Relaxed surfaces of Sc2O2ICl (Pmmn)

Miller indices refer to the conventional cell with roughly a = 3.9 Å, b = 3.5 Å, c = 17.4 Å. A slab's termination, or an adsorbate's site, needn't be the most stable one. Unless it was free, the lattice is the bulk crystal's, which may come from another functional.

A (001) slab (2 Cl, 2 I, 4 O and 4 Sc atoms), relaxed in r2SCAN+rVV10:
12
Lattice="3.5623 0 0 0 3.9186 0 0 0 28.9567" pbc="T T F"
I 0.891 0.98 7.325
Sc 2.672 0.98 9.545
O 2.672 2.939 10.189
O 0.891 0.98 10.734
Sc 0.891 2.939 11.395
Cl 2.672 2.939 13.183
Cl 0.891 0.98 15.774
Sc 2.672 0.98 17.562
O 2.672 2.939 18.223
O 0.891 0.98 18.768
Sc 0.891 2.939 19.412
I 2.672 2.939 21.632

A (001) slab (2 Cl, 2 I, 4 O and 4 Sc atoms), relaxed in r2SCAN+rVV10:
12
Lattice="3.5623 0 0 0 3.9186 0 0 0 29.5721" pbc="T T F"
Cl 0.891 0.98 7.284
Sc 2.672 0.98 9.075
O 2.672 2.939 9.738
O 0.891 0.98 10.283
Sc 0.891 2.939 10.928
I 2.672 2.939 13.151
I 0.891 0.98 16.421
Sc 2.672 0.98 18.644
O 2.672 2.939 19.29
O 0.891 0.98 19.834
Sc 0.891 2.939 20.497
Cl 2.672 2.939 22.288

A (001) slab (4 Cl, 4 I, 8 O and 8 Sc atoms), relaxed in r2SCAN+rVV10 with the first 12 atoms held:
24
Lattice="3.5623 0 0 0 3.9186 0 0 0 46.7025" pbc="T T F"
I 0.891 0.98 16.323
Sc 2.672 0.98 18.523
O 2.672 2.939 19.154
O 0.891 0.98 19.7
Sc 0.891 2.939 20.347
Cl 2.672 2.939 22.122
Cl 0.891 0.98 24.58
Sc 2.672 0.98 26.355
O 2.672 2.939 27.002
O 0.891 0.98 27.549
Sc 0.891 2.939 28.179
I 2.672 2.939 30.38
Cl 0.891 0.98 7.207
Sc 2.672 0.98 8.998
O 2.672 2.939 9.659
O 0.891 0.98 10.206
Sc 0.891 2.939 10.849
I 2.672 2.939 13.068
I 0.891 0.98 33.635
Sc 2.672 0.98 35.854
O 2.672 2.939 36.497
O 0.891 0.98 37.043
Sc 0.891 2.939 37.704
Cl 2.672 2.939 39.496
